Relaxed surfaces of Ca2YLaGa2O8 (Pmc21)

Miller indices refer to the conventional cell with roughly a = 6.7 Å, b = 5.3 Å, c = 11.6 Å. A slab's termination, or an adsorbate's site, needn't be the most stable one. Unless it was free, the lattice is the bulk crystal's, which may come from another functional.

A (211) slab (16 Ca, 16 Ga, 8 La, 64 O and 8 Y atoms), relaxed in r2SCAN with the first 48 atoms held:
112
Lattice="12.5878 0 0 4.5046 11.8964 0 0 0 26.6227" pbc="T T F"
La 1.64 4.326 11.3
O 15.434 7.959 11.411
O 5.905 8.857 11.446
La 16.378 10.258 11.363
Ga 8.189 5.787 11.494
O 8.842 7.541 11.501
O 12.411 8.777 11.773
Ca 8.742 0.833 11.929
Ca 4.772 6.778 11.944
Ca 11.039 6.788 11.902
Ga 9.83 11.643 11.868
Ca 2.475 0.823 11.971
Ga 12.198 1.928 12.029
O 9.717 4.792 11.953
O 3.727 4.676 12.422
O 6.659 5.448 12.404
O 13.176 6.076 12.413
Ga 13.904 7.794 12.363
Y 5.654 3.327 12.535
Y 7.86 9.268 12.563
O 4.672 1.304 12.675
O 10.668 1.633 12.949
O 1.103 2.525 13.007
O 7.609 2.445 13.334
O 9.787 10.412 13.289
O 6.855 11.087 13.662
O 16.385 10.296 13.757
O 12.926 11.648 13.945
La 9.723 3.648 14.057
La 11.874 9.581 14.12
O 10.929 7.281 14.168
O 13.988 8.18 14.203
Ga 3.684 5.11 14.251
O 4.337 6.863 14.258
O 7.907 8.099 14.53
Ga 5.325 10.966 14.625
Ca 10.558 0.145 14.728
Ca 4.237 0.156 14.686
O 5.212 4.114 14.71
Ca 6.534 6.11 14.659
Ca 12.855 6.1 14.701
Ga 7.693 1.25 14.785
Ga 9.399 7.116 15.12
O 11.81 3.999 15.179
O 2.154 4.771 15.161
O 8.671 5.398 15.17
Y 1.149 2.649 15.292
Y 3.355 8.591 15.32
O 4.345 3.881 7.882
O 12.719 11.795 8.332
O 4.645 0.958 8.535
O 10.89 1.941 8.513
O 13.306 8.261 8.745
O 7.378 8.626 8.676
La 8.606 10.679 8.742
La 5.997 4.959 8.765
O 10.358 9.412 9.031
Ga 9.641 0.749 9.097
Ga 4.015 2.585 9.117
Ga 12.737 6.614 9.108
Ca 2.913 7.641 9.111
Ca 6.762 1.366 9.226
Ca 12.956 1.697 9.184
Ca 9.242 7.435 9.2
O 4.314 9.475 9.174
O 14.203 5.638 9.344
O 11.096 6.045 9.513
O 8.257 5.317 9.643
O 5.045 6.777 9.615
Ga 5.817 8.524 9.588
Y 12.391 10.041 9.705
Y 10.124 3.825 9.883
O 2.436 2.342 10.016
O 8.719 2.178 10.093
O 5.528 3.172 10.261
O 14.391 11.324 10.461
O 12.103 3.239 10.711
O 11.337 11.754 10.908
O 8.277 10.972 11.024
O 0.332 0.495 11.089
O 12.738 0.57 15.515
O 9.241 1.857 15.67
O 6.21 1.011 15.754
O 5.3 9.644 15.963
O 3.018 1.559 16.091
O 11.969 9.699 16.481
O 15.058 10.396 16.619
O 8.819 10.798 16.579
La 7.396 9.08 16.835
La 5.138 2.924 16.964
Ga 11.798 4.289 17.045
O 9.48 7.521 16.994
O 12.472 6.092 17.051
O 6.473 6.715 17.075
O 3.308 7.321 17.124
O 13.334 3.375 17.399
Ca 4.487 11.245 17.431
Ga 3.306 0.32 17.513
Ca 2.034 5.264 17.485
Ca 8.39 5.381 17.45
Ga 4.771 6.379 17.472
Ca 10.778 11.538 17.534
Ga 13.518 10.268 17.63
O 7.315 3.415 17.685
Y 11.622 7.928 17.687
Y 8.954 2.164 17.767
O 10.207 3.996 17.858
O 4.191 4.793 18.022
O 8.485 0.078 18.117
O 6.541 11.071 18.124
O 4.727 1.084 18.354
O 13.03 8.974 18.825

A (110) slab (12 Ca, 12 Ga, 6 La, 48 O and 6 Y atoms), relaxed in r2SCAN:
84
Lattice="8.5672 0 0 0 11.5527 0 0 0 28.3957" pbc="T T F"
Ca 7.949 5.608 8.024
O 5.751 5.717 8.018
O 1.306 4.549 8.138
La 5.077 3.527 9.019
O 3.328 7.62 9.105
O 7.478 9.521 9.104
Y 1.025 2.768 9.185
O 3.122 2.165 9.315
O 7.41 3.693 9.344
Ga 4.881 6.692 9.264
Ga 0.393 10.443 9.398
O 0.087 0.646 9.6
Ca 2.064 5.878 9.897
Ca 6.306 11.436 10.011
O 8.342 6.378 10.132
O 4.172 11.023 10.138
O 4.192 5.102 10.203
Ga 3.695 1.132 10.741
O 5.606 7.555 10.803
O 1.139 9.667 10.84
Ga 7.915 4.707 10.857
O 5.423 1.911 10.991
La 3.469 8.999 10.979
O 1.043 3.935 11.056
Y 7.671 8.271 11.086
O 6.974 10.389 11.926
O 2.664 6.853 12.006
Ca 0.435 0.092 12.099
O 2.515 1.106 12.147
Ca 4.739 5.848 12.234
O 6.804 4.655 12.275
Y 6.106 2.596 13.105
O 8.451 7.667 13.148
La 1.887 3.292 13.163
O 4.191 9.587 13.252
Ga 5.831 10.467 13.349
O 8.287 1.944 13.389
O 4.157 3.864 13.445
Ga 1.582 6.9 13.432
O 5.379 0.636 13.924
Ca 3.123 11.543 14.134
O 1.076 5.248 14.166
O 0.873 11.025 14.23
Ca 7.393 5.767 14.261
O 5.137 6.412 14.472
Ga 0.367 1.124 14.964
Ga 4.685 4.691 15.047
O 2.229 7.72 15.007
O 6.359 9.64 14.951
O 6.325 3.81 15.143
O 2.065 1.891 15.248
La 0.061 9.069 15.233
Y 4.41 8.373 15.29
O 3.712 10.431 16.121
Ca 5.777 0.072 16.161
O 8.001 6.883 16.249
Ca 1.513 5.869 16.296
O 7.852 1.076 16.39
O 3.542 4.613 16.469
Y 2.845 2.495 17.31
O 0.906 9.711 17.339
La 7.047 3.223 17.417
O 5.093 7.687 17.404
Ga 2.601 10.483 17.539
O 4.91 1.779 17.593
O 0.81 3.891 17.555
Ga 6.821 6.909 17.655
O 6.324 10.878 18.193
O 2.174 0.602 18.263
O 6.344 5.247 18.257
Ca 4.209 5.659 18.384
Ca 8.452 0.101 18.498
O 1.862 6.422 18.796
Ga 1.556 4.667 18.998
Ga 5.635 0.915 19.132
O 7.394 7.942 19.081
O 3.106 9.47 19.052
Y 0.924 8.544 19.211
O 7.188 1.844 19.291
O 3.038 3.744 19.291
La 5.439 9.303 19.376
O 0.643 10.326 20.258
Ca 2.567 11.384 20.372
O 4.764 11.493 20.378

A (211) slab (16 Ca, 16 Ga, 8 La, 64 O and 8 Y atoms), relaxed in r2SCAN with the first 47 atoms held:
112
Lattice="12.5878 0 0 4.5046 11.8964 0 0 0 26.3396" pbc="T T F"
O 6.424 6.604 11.082
O 9.484 7.502 11.118
Ga 11.767 4.432 11.166
O 12.42 6.186 11.173
O 3.402 7.422 11.445
Ga 13.408 10.288 11.54
O 13.295 3.437 11.625
Ca 8.35 5.423 11.615
Ca 14.617 5.433 11.574
Ca 10.558 11.364 11.642
Ca 16.825 11.374 11.601
Ga 3.189 0.573 11.7
Ga 4.895 6.439 12.035
O 7.306 3.321 12.093
O 10.237 4.093 12.076
O 4.166 4.721 12.085
Y 9.233 1.972 12.206
Y 11.438 7.913 12.235
O 12.755 11.845 12.346
O 1.659 0.278 12.621
O 4.681 1.17 12.679
O 11.187 1.09 13.006
O 13.365 9.057 12.96
O 10.434 9.732 13.334
O 7.376 8.941 13.429
O 3.917 10.293 13.616
La 13.302 2.293 13.729
O 14.508 5.926 13.839
La 15.452 8.226 13.791
Ga 7.262 3.755 13.923
O 7.916 5.508 13.93
O 4.979 6.825 13.875
O 11.485 6.744 14.202
Ca 10.113 4.755 14.331
Ga 8.904 9.611 14.297
O 8.791 2.759 14.382
Ca 3.846 4.745 14.372
Ca 6.054 10.687 14.399
Ca 12.321 10.697 14.358
Ga 15.776 11.791 14.457
O 5.733 3.416 14.832
O 12.249 4.043 14.842
Ga 12.978 5.761 14.792
O 2.801 2.644 14.85
Y 4.728 1.294 14.963
Y 6.934 7.236 14.992
O 8.251 11.168 15.103
O 16.326 10.398 7.948
O 12.76 11.6 7.952
O 1.876 0.571 8.161
O 10.985 7.267 8.346
O 4.275 6.851 8.446
La 12.2 9.316 8.4
La 9.758 3.707 8.503
O 13.939 8.076 8.653
Ga 5.141 11.269 8.743
Ga 3.77 5.173 8.791
Ca 6.474 6.338 8.827
O 7.904 8.111 8.822
Ca 14.909 11.853 8.78
Ca 3.917 0.328 8.852
Ga 7.588 1.042 8.93
Ca 12.885 6.112 8.898
O 5.269 4.225 8.974
O 2.097 4.639 9.143
O 8.681 5.39 9.216
O 11.796 4.002 9.271
Ga 9.415 7.224 9.275
Y 3.399 8.657 9.419
Y 1.166 2.444 9.598
O 12.266 0.835 9.692
O 5.999 0.938 9.681
O 9.04 1.906 9.711
O 5.354 9.957 10.101
O 3.124 1.877 10.349
O 14.862 10.418 10.478
O 11.864 9.672 10.604
O 8.411 11.042 10.721
La 5.251 2.986 11.083
La 7.347 8.949 11.091
O 0.233 0.533 15.248
O 14.246 11.516 15.32
O 8.901 8.231 15.527
O 6.592 0.207 15.691
O 15.476 8.247 16.072
O 5.989 8.982 16.143
O 12.332 9.429 16.183
O 13.04 6.182 16.638
La 10.898 7.746 16.577
La 8.843 1.547 16.738
Ga 2.811 2.911 16.744
O 3.503 4.743 16.672
O 10.04 5.335 16.685
O 6.896 5.938 16.758
O 4.395 2.068 17.027
Ca 11.951 3.96 17.145
Ga 8.355 5.003 17.137
Ca 14.299 10.131 17.142
Ga 11.334 10.879 17.13
Ca 5.628 3.924 17.191
Ga 4.488 8.897 17.211
Ca 7.9 10.158 17.211
O 10.957 1.989 17.354
Y 2.589 6.518 17.363
Y 12.813 0.674 17.478
O 1.199 2.795 17.492
O 16.426 10.562 17.585
O 7.789 3.423 17.704
O 10.064 9.738 17.723
O 6.631 11.761 17.839
O 12.776 11.587 17.986
O 4.032 7.603 18.409

A (211) slab (16 Ca, 16 Ga, 8 La, 64 O and 8 Y atoms), relaxed in r2SCAN with the first 47 atoms held:
112
Lattice="12.5878 0 0 4.5046 11.8964 0 0 0 26.3396" pbc="T T F"
O 6.424 6.604 11.082
O 9.484 7.502 11.118
Ga 11.767 4.432 11.166
O 12.42 6.186 11.173
O 3.402 7.422 11.445
Ga 13.408 10.288 11.54
O 13.295 3.437 11.625
Ca 8.35 5.423 11.615
Ca 14.617 5.433 11.574
Ca 10.558 11.364 11.642
Ca 16.825 11.374 11.601
Ga 3.189 0.573 11.7
Ga 4.895 6.439 12.035
O 7.306 3.321 12.093
O 10.237 4.093 12.076
O 4.166 4.721 12.085
Y 9.233 1.972 12.206
Y 11.438 7.913 12.235
O 12.755 11.845 12.346
O 1.659 0.278 12.621
O 4.681 1.17 12.679
O 11.187 1.09 13.006
O 13.365 9.057 12.96
O 10.434 9.732 13.334
O 7.376 8.941 13.429
O 3.917 10.293 13.616
La 13.302 2.293 13.729
O 14.508 5.926 13.839
La 15.452 8.226 13.791
Ga 7.262 3.755 13.923
O 7.916 5.508 13.93
O 4.979 6.825 13.875
O 11.485 6.744 14.202
Ca 10.113 4.755 14.331
Ga 8.904 9.611 14.297
O 8.791 2.759 14.382
Ca 3.846 4.745 14.372
Ca 6.054 10.687 14.399
Ca 12.321 10.697 14.358
Ga 15.776 11.791 14.457
O 5.733 3.416 14.832
O 12.249 4.043 14.842
Ga 12.978 5.761 14.792
O 2.801 2.644 14.85
Y 4.728 1.294 14.963
Y 6.934 7.236 14.992
O 8.251 11.168 15.103
O 16.316 10.409 7.953
O 12.755 11.598 7.965
O 1.874 0.577 8.165
O 10.982 7.273 8.346
O 4.274 6.857 8.443
La 12.196 9.326 8.403
La 9.748 3.693 8.51
O 13.936 8.082 8.655
Ga 5.134 11.277 8.743
Ga 3.764 5.18 8.789
Ca 6.472 6.335 8.826
O 7.901 8.109 8.824
Ca 14.893 11.86 8.799
Ca 3.921 0.334 8.853
Ga 7.572 1.098 8.87
Ca 12.88 6.117 8.898
O 5.261 4.231 8.975
O 2.093 4.644 9.143
O 8.679 5.388 9.219
O 11.793 4.003 9.273
Ga 9.414 7.22 9.274
Y 3.396 8.661 9.415
Y 1.165 2.446 9.595
O 12.264 0.84 9.698
O 6.003 0.938 9.681
O 9.045 1.903 9.728
O 5.355 9.961 10.099
O 3.123 1.88 10.352
O 14.867 10.415 10.489
O 11.865 9.664 10.613
O 8.41 11.042 10.722
La 5.255 2.985 11.073
La 7.345 8.949 11.083
O 0.233 0.531 15.254
O 14.249 11.517 15.326
O 8.897 8.237 15.536
O 6.593 0.209 15.696
O 15.478 8.251 16.077
O 5.991 8.984 16.148
O 12.335 9.43 16.188
O 13.04 6.181 16.64
La 10.9 7.746 16.573
La 8.841 1.548 16.733
Ga 2.808 2.916 16.741
O 3.502 4.742 16.675
O 10.039 5.335 16.688
O 6.893 5.936 16.759
O 4.388 2.064 17.031
Ca 11.952 3.963 17.144
Ga 8.354 5.004 17.137
Ca 14.303 10.133 17.145
Ga 11.337 10.879 17.133
Ca 5.628 3.922 17.189
Ga 4.49 8.895 17.214
Ca 7.907 10.151 17.207
O 10.958 1.989 17.358
Y 2.59 6.521 17.364
Y 12.804 0.679 17.478
O 1.198 2.789 17.491
O 16.433 10.563 17.594
O 7.788 3.422 17.703
O 10.066 9.739 17.726
O 6.627 11.752 17.863
O 12.779 11.59 17.987
O 4.034 7.603 18.413

A (100) slab (16 Ca, 16 Ga, 8 La, 64 O and 8 Y atoms), relaxed in r2SCAN with the first 44 atoms held:
112
Lattice="10.6492 0 0 0 11.5527 0 0 0 29.0632" pbc="T T F"
O 2.81 0.585 12.828
O 8.134 0.585 12.828
La 4.054 2.551 12.828
La 9.378 2.551 12.828
Ga 1.654 4.706 12.828
Ga 6.979 4.706 12.828
O 5.17 4.773 12.828
O 10.495 4.773 12.828
O 2.515 6.362 12.828
O 7.839 6.362 12.828
La 1.271 8.327 12.828
La 6.596 8.327 12.828
O 0.154 10.549 12.828
Ga 3.671 10.482 12.828
O 5.479 10.549 12.828
Ga 8.995 10.482 12.828
O 2.486 3.892 14.307
O 7.811 3.892 14.307
O 2.838 9.668 14.307
O 8.163 9.668 14.307
Ca 1.357 0.016 14.532
Ca 6.682 0.016 14.532
Ca 3.967 5.792 14.532
Ca 9.292 5.792 14.532
O 5.283 1.943 14.791
O 10.608 1.943 14.791
O 0.041 7.719 14.791
O 5.366 7.719 14.791
Ga 4.355 1.085 16.184
Ga 9.679 1.085 16.184
O 2.546 1.197 16.184
O 7.871 1.197 16.184
Y 1.359 3.226 16.184
Y 6.683 3.226 16.184
O 0.198 5.157 16.184
O 5.523 5.157 16.184
Ga 0.97 6.862 16.184
Ga 6.295 6.862 16.184
O 2.778 6.974 16.184
O 8.103 6.974 16.184
Y 3.966 9.002 16.184
Y 9.291 9.002 16.184
O 5.127 10.934 16.184
O 10.451 10.934 16.184
Ca 6.376 0.049 7.893
Ca 9.598 5.825 7.893
O 5.349 1.964 8.094
O 10.625 7.74 8.094
O 9.975 2.728 8.403
O 5.998 8.505 8.403
Ga 9.561 1.178 9.323
O 5.807 5.206 9.343
Ga 6.413 6.955 9.323
O 10.167 10.982 9.343
O 7.711 1.076 9.358
Ga 4.243 1.272 9.417
O 8.263 6.852 9.358
Ga 1.082 7.048 9.417
O 2.471 1.453 9.508
O 0.391 5.297 9.461
O 2.854 7.229 9.508
O 4.934 11.074 9.461
Y 6.61 3.179 9.564
Y 9.364 8.956 9.564
Y 1.109 3.169 9.678
Y 4.216 8.946 9.678
O 10.54 1.814 10.908
O 5.274 2.02 10.863
Ca 3.997 5.733 10.942
O 5.434 7.59 10.908
O 0.051 7.796 10.863
Ca 1.328 11.509 10.942
Ca 6.66 0.026 11.139
Ca 9.314 5.802 11.139
O 2.463 3.892 11.364
O 7.834 3.864 11.362
O 8.14 9.64 11.362
O 2.862 9.668 11.364
O 5.288 1.936 17.576
O 10.562 1.949 17.588
O 0.037 7.713 17.576
O 5.412 7.725 17.588
Ca 1.443 0.106 17.853
O 7.782 4.004 17.929
Ca 3.882 5.882 17.853
O 8.192 9.78 17.929
O 2.599 3.855 18.029
Ca 9.348 5.737 17.986
O 2.725 9.632 18.029
Ca 6.626 11.514 17.986
La 8.982 2.521 19.349
La 6.992 8.298 19.349
O 10.469 4.335 19.506
Ga 1.605 4.465 19.505
Ga 6.771 4.692 19.464
O 5.505 10.111 19.506
Ga 3.72 10.242 19.505
Ga 9.203 10.468 19.464
O 8.225 0.412 19.644
La 4.34 2.618 19.577
O 7.749 6.189 19.644
La 0.984 8.395 19.577
O 3.147 0.523 19.67
O 4.984 5.151 19.671
O 2.178 6.299 19.67
O 0.34 10.927 19.671
O 6.69 3.047 20.264
O 9.284 8.824 20.264
O 2.652 3.75 20.913
O 2.673 9.527 20.913
Ca 3.579 5.689 21.199
Ca 1.746 11.466 21.199

A (001) slab (4 Ca, 4 Ga, 2 La, 16 O and 2 Y atoms), relaxed in r2SCAN with the first 11 atoms held:
28
Lattice="5.3246 0 0 0 6.7116 0 0 0 26.6928" pbc="T T F"
La 4.054 3.356 11.631
O 5.283 1.393 12.239
O 5.283 5.319 12.239
O 2.546 0 12.985
Ga 4.355 0 13.096
O 2.81 3.356 13.596
Ca 1.357 1.653 14.166
Ca 1.357 5.059 14.166
O 5.127 0 14.801
O 0.154 3.356 15.185
Ga 3.671 3.356 15.252
O 2.734 3.356 7.768
Ca 4.107 1.71 8.526
Ca 4.107 5.002 8.526
O 0.018 0 9.103
Ga 1.774 3.356 9.325
O 5.281 3.356 9.432
O 2.543 1.865 10.229
O 2.543 4.847 10.229
Y 1.307 0 10.87
O 2.808 1.907 16.076
O 2.808 4.805 16.076
Y 3.921 0 16.752
La 1.255 3.356 17.345
O 0.103 1.415 17.837
O 0.103 5.297 17.837
Ga 1.076 0 18.371
O 2.774 0 18.636

A (100) slab (16 Ca, 16 Ga, 8 La, 64 O and 8 Y atoms), relaxed in r2SCAN:
112
Lattice="10.6492 0 0 0 11.5527 0 0 0 29.0632" pbc="T T F"
O 7.749 1.242 7.732
O 5.716 5.032 7.712
O 8.225 7.018 7.732
O 10.258 10.809 7.712
Ga 9.426 0.798 8.089
Ga 6.548 6.574 8.089
Y 6.638 3.109 8.238
Y 9.336 8.885 8.238
O 10.463 1.731 9.19
O 5.511 7.507 9.19
O 5.392 1.929 9.344
O 10.581 7.705 9.344
Ca 6.535 0.019 9.439
Ca 3.994 5.706 9.379
Ca 9.439 5.795 9.439
Ca 1.33 11.482 9.379
O 7.924 3.957 9.723
O 8.05 9.733 9.723
O 2.65 3.925 9.814
O 2.675 9.701 9.814
O 2.718 0.628 11.113
O 8.044 0.645 11.082
La 4.019 2.558 11.138
O 5.248 4.83 11.101
O 10.56 4.786 11.135
O 2.606 6.404 11.113
O 7.929 6.421 11.082
La 1.306 8.335 11.138
O 0.077 10.606 11.101
O 5.414 10.563 11.135
La 9.468 2.552 11.186
Ga 1.734 4.738 11.178
Ga 7.047 4.782 11.212
La 6.506 8.328 11.186
Ga 3.591 10.515 11.178
Ga 8.927 10.558 11.212
O 7.87 3.943 12.651
O 2.495 3.973 12.727
O 2.83 9.75 12.727
O 8.104 9.72 12.651
Ca 1.337 0.035 12.864
Ca 6.624 0.069 12.861
Ca 3.987 5.811 12.864
Ca 9.35 5.845 12.861
O 10.613 1.969 13.139
O 5.361 7.745 13.139
O 5.27 1.984 13.151
O 0.054 7.76 13.151
Ga 4.34 1.125 14.527
Ga 9.665 1.125 14.536
O 7.856 1.223 14.507
Y 1.374 3.266 14.548
Y 6.699 3.266 14.515
O 0.211 5.196 14.546
O 5.535 5.196 14.518
Ga 0.984 6.901 14.527
Ga 6.309 6.901 14.536
O 8.118 6.999 14.507
Y 3.95 9.042 14.548
Y 9.275 9.042 14.515
O 5.114 10.973 14.546
O 10.439 10.973 14.518
O 2.531 1.223 14.556
O 2.793 6.999 14.556
O 5.288 1.969 15.924
O 10.595 1.984 15.912
O 0.037 7.745 15.924
O 5.379 7.76 15.912
Ca 6.662 0.035 16.199
Ca 1.299 0.069 16.203
Ca 4.025 5.845 16.203
Ca 9.312 5.811 16.199
O 7.82 3.973 16.336
O 8.154 9.75 16.336
O 2.546 3.943 16.412
O 2.779 9.72 16.412
La 4.144 2.552 17.878
La 9.343 2.558 17.925
Ga 7.058 4.738 17.885
Ga 1.722 4.782 17.851
O 5.235 4.786 17.929
La 1.181 8.328 17.878
La 6.631 8.335 17.925
Ga 8.915 10.515 17.885
O 0.089 10.563 17.929
Ga 3.603 10.558 17.851
O 2.72 0.645 17.981
O 8.043 0.628 17.951
O 10.572 4.83 17.962
O 2.605 6.421 17.981
O 7.931 6.404 17.951
O 5.402 10.606 17.962
O 7.974 3.925 19.249
O 7.999 9.701 19.249
O 2.599 3.957 19.34
O 2.726 9.733 19.34
Ca 1.21 0.019 19.624
Ca 4.114 5.795 19.624
O 0.068 1.929 19.719
Ca 9.319 5.706 19.684
O 5.257 7.705 19.719
Ca 6.655 11.482 19.684
O 5.139 1.731 19.873
O 0.186 7.507 19.873
Y 1.313 3.109 20.825
Y 4.011 8.885 20.825
Ga 4.101 0.798 20.974
Ga 1.223 6.574 20.974
O 2.424 1.242 21.331
O 2.901 7.018 21.331
O 0.392 5.032 21.351
O 4.933 10.809 21.351
